Relaxed structures: AgBi3O4Br2

Films of AgBi3O4Br2 with (110) faces were cut to different thicknesses. Each has the bulk's composition, and bare surfaces. Indices refer to the conventional cell of the ordered crystal (Amm2). On the tetragonal axes of the simpler crystal in which Ag and Bi aren't told apart, (110) is of the type {100}. The in-plane lattice was held at the bulk's, and all atoms relaxed.

The (110) surface of AgBi3O4Br2 (Amm2), 3.9 Å film, relaxed in PBEsol:
20
Lattice="12.345 0 0 0 7.8173 0 0 0 15.0575" pbc="T T F"
Br 10.579 1.836 6.215
Br 10.432 5.898 6.194
O 1.88 3.944 6.358
O 1.622 7.811 6.377
O 7.382 0.144 6.623
O 7.438 3.712 6.596
Ag 12.081 3.91 6.583
Bi 2.65 2.015 7.005
Bi 2.718 5.829 7.046
Bi 6.352 1.946 7.116
Bi 0.18 7.808 7.941
Bi 8.89 3.925 8.012
Bi 8.822 7.739 8.052
O 1.21 1.792 8.434
Ag 5.908 5.844 8.475
O 1.265 6.042 8.461
O 7.795 1.943 8.68
O 8.052 5.81 8.699
Br 4.406 0.101 8.842
Br 4.26 3.856 8.863

The (110) surface of AgBi3O4Br2 (Amm2), 5.9 Å film, relaxed in PBEsol:
30
Lattice="12.345 0 0 0 7.8173 0 0 0 17.0118" pbc="T T F"
Br 11.226 1.884 5.988
Bi 1.537 2.155 6.146
O 1.481 4.252 6.121
Ag 7.432 5.834 6.05
O 7.666 0.145 6.469
O 7.493 3.705 6.517
Bi 6.407 1.861 6.647
O 1.387 7.596 6.784
Br 10.567 5.681 6.939
Bi 2.538 5.801 7.03
O 1.226 2.122 8.253
O 7.419 1.882 8.499
Br 4.454 3.897 8.506
Bi 8.52 3.897 8.506
Ag 11.842 3.897 8.506
O 7.419 5.912 8.512
Bi 0.09 7.806 8.506
Br 4.597 7.806 8.506
Bi 8.62 7.806 8.506
O 1.226 5.672 8.759
Bi 2.538 1.992 9.982
Br 10.567 2.113 10.072
O 1.387 0.197 10.228
Bi 6.407 5.933 10.365
O 7.493 4.089 10.494
O 7.666 7.649 10.543
O 1.481 3.542 10.891
Bi 1.537 5.639 10.866
Ag 7.432 1.96 10.962
Br 11.226 5.91 11.024

The (110) surface of AgBi3O4Br2 (Amm2), 7.8 Å film, relaxed in PBEsol:
40
Lattice="12.345 0 0 0 7.8173 0 0 0 18.9661" pbc="T T F"
Ag 7.373 5.863 6.078
O 1.439 3.905 6.248
O 7.634 0.149 6.467
O 7.561 3.766 6.509
O 1.304 7.779 6.548
Bi 6.435 1.927 6.624
Bi 2.405 5.764 6.648
Bi 2.347 2.004 6.656
Br 10.518 5.835 6.851
Br 10.729 2.05 6.952
Br 4.449 0.054 8.186
Br 4.309 3.88 8.171
Ag 12.198 3.927 8.285
Bi 8.654 0.011 8.391
Bi 8.657 3.909 8.394
O 1.366 1.906 8.48
O 7.354 1.932 8.506
O 1.376 5.828 8.456
Bi 0.198 7.777 8.457
O 7.616 5.885 8.621
O 1.444 7.766 10.345
O 7.549 0.006 10.51
O 1.181 3.902 10.46
O 7.538 3.928 10.487
Bi 6.37 5.874 10.509
Bi 2.484 1.924 10.572
Bi 2.482 5.822 10.575
Ag 6.026 1.907 10.681
Br 10.481 1.954 10.795
Br 10.622 5.78 10.78
Br 4.557 3.784 12.014
Br 4.346 7.816 12.116
Bi 8.578 0.07 12.318
Bi 8.52 3.829 12.31
Bi 0.262 3.907 12.342
O 7.477 5.871 12.418
O 1.388 2.068 12.457
O 1.461 5.685 12.499
O 7.611 1.928 12.718
Ag 1.2 7.788 12.888
